Relaxed structures from a DFT study of cleavage through a sheet of Li on Ru sites in the (0001) plane of Ru (P63/mmc); 3.95 Li per nm² or 1 per 4 primitive cells of the plane, neutral cell, cut between atomic planes 2.13 Å apart

They can include metastable forms, forms that only their symmetry keeps from distorting, and reference structures, such as a clean host or a free molecule. Many lattices were held, and may come from another functional. Learned potentials proposed many of the starting structures, and made any amorphous part.

A slab (1 Li and 31 Ru atoms), relaxed in r2SCAN with the first 8 atoms held:
32
Lattice="5.4084 0 0 2.7042 4.6838 0 0 0 27.4" pbc="T T F"
Ru 1.352 0.78 12.641
Ru 4.057 0.78 12.641
Ru 2.704 3.122 12.641
Ru 5.409 3.122 12.641
Ru 2.704 1.561 14.771
Ru 5.409 1.561 14.771
Ru 4.057 3.903 14.771
Ru 6.761 3.903 14.771
Ru 2.697 1.559 6.336
Ru 5.406 1.559 6.335
Ru 4.051 3.899 6.337
Ru 6.756 3.897 6.336
Ru 1.348 0.775 8.377
Ru 4.052 0.778 8.389
Ru 2.702 3.121 8.377
Ru 5.402 3.121 8.377
Ru 2.7 1.56 10.514
Ru 5.408 1.56 10.514
Ru 4.054 3.901 10.517
Ru 6.758 3.899 10.514
Ru 1.355 0.781 16.884
Ru 4.059 0.781 16.896
Ru 2.709 3.125 16.886
Ru 5.41 3.124 16.884
Ru 2.738 1.546 19.017
Ru 5.382 1.545 19.014
Ru 4.065 3.907 18.996
Ru 6.765 3.939 19.017
Ru 1.347 0.82 21.026
Ru 2.692 3.115 21.026
Ru 5.44 3.097 21.026
Li 4.052 0.778 21.552

A periodic cell of the crystal with a sheet of the guest (LiRu31), relaxed in r2SCAN:
{"group": "P-6m2", "cell": {"a": 5.408, "c": 16.979}, "sites": [["Li", "1c", "1/3", "2/3", 0], ["Ru", "1d", "1/3", "2/3", 0.5], ["Ru", "2g", 0, 0, 0.123], ["Ru", "2g", 0, 0, 0.374], ["Ru", "2h", "1/3", "2/3", 0.2494], ["Ru", "3j", 0.3329, 0.1665, 0], ["Ru", "3k", 0.3337, 0.1669, 0.5], ["Ru", "6n", 0.0009, 0.5004, 0.3751], ["Ru", "6n", 0.002, 0.501, 0.1262], ["Ru", "6n", 0.3327, 0.1664, 0.2501]]}
